Relaxed structures from a DFT study of the reaction NH3* → NH2* + H* on Mo(110) precovered with 7.1 CO per nm²

They can include metastable forms and reference structures, such as a clean host or a free molecule. Learned potentials proposed many of the starting structures, and made any amorphous part.

A slab (C8Mo64O8), relaxed in rev-vdW-DF2 with the first 32 atoms held:
80
Lattice="10.9074 0 0 -3.6358 10.2836 0 0 0 22.5" pbc="T T F"
Mo 0 0 6
Mo 2.727 0 6
Mo 5.454 0 6
Mo 8.181 0 6
Mo -0.909 2.571 6
Mo 1.818 2.571 6
Mo 4.545 2.571 6
Mo 7.272 2.571 6
Mo -1.818 5.142 6
Mo 0.909 5.142 6
Mo 3.636 5.142 6
Mo 6.363 5.142 6
Mo -2.727 7.713 6
Mo 0 7.713 6
Mo 2.727 7.713 6
Mo 5.454 7.713 6
Mo 0.909 1.285 8.226
Mo 3.636 1.285 8.226
Mo 6.363 1.285 8.226
Mo 9.089 1.285 8.226
Mo 0 3.856 8.226
Mo 2.727 3.856 8.226
Mo 5.454 3.856 8.226
Mo 8.181 3.856 8.226
Mo -0.909 6.427 8.226
Mo 1.818 6.427 8.226
Mo 4.545 6.427 8.226
Mo 7.272 6.427 8.226
Mo -1.818 8.998 8.226
Mo 0.909 8.998 8.226
Mo 3.636 8.998 8.226
Mo 6.363 8.998 8.226
Mo 9.987 2.547 10.418
Mo 4.541 2.576 10.447
Mo 7.282 2.615 10.439
Mo 0.941 5.155 10.446
Mo 6.342 5.16 10.446
Mo 8.178 7.716 10.414
Mo -0.902 10.277 10.43
Mo 5.442 0.005 10.473
Mo 1.79 2.542 10.475
Mo -1.798 5.147 10.506
Mo 3.654 5.128 10.478
Mo -0.008 7.724 10.456
Mo 2.745 7.712 10.502
Mo 5.468 7.72 10.459
Mo 4.527 10.281 10.465
Mo 7.268 10.266 10.483
Mo 0.952 1.262 12.63
Mo 9.088 1.283 12.614
Mo 8.174 3.852 12.592
Mo -0.93 6.446 12.603
Mo 1.786 6.421 12.584
Mo 3.693 8.908 12.645
Mo 6.355 9.012 12.628
Mo 3.6 1.306 12.724
Mo 6.354 1.273 12.661
Mo 5.498 3.83 12.695
Mo 2.805 3.888 12.74
Mo 4.584 6.42 12.741
Mo 7.234 6.479 12.659
Mo -1.8 9.008 12.661
Mo 0.891 9.005 12.652
Mo -0.004 3.84 12.785
C 2.308 10.174 14.001
C -0.666 2.505 14.123
C 3.582 5.046 14.156
C 0.439 5.211 14.23
C 6.419 3.283 14.421
C 2.746 1.751 14.512
C 7.876 6.13 14.562
C -1.213 8.786 14.601
O 2.212 9.049 14.571
O 4.05 5.925 14.892
O 9.837 1.722 14.962
O 0.61 5.772 15.264
O 6.828 3.109 15.504
O 2.366 1.897 15.606
O 8.171 5.952 15.669
O -0.923 8.69 15.719
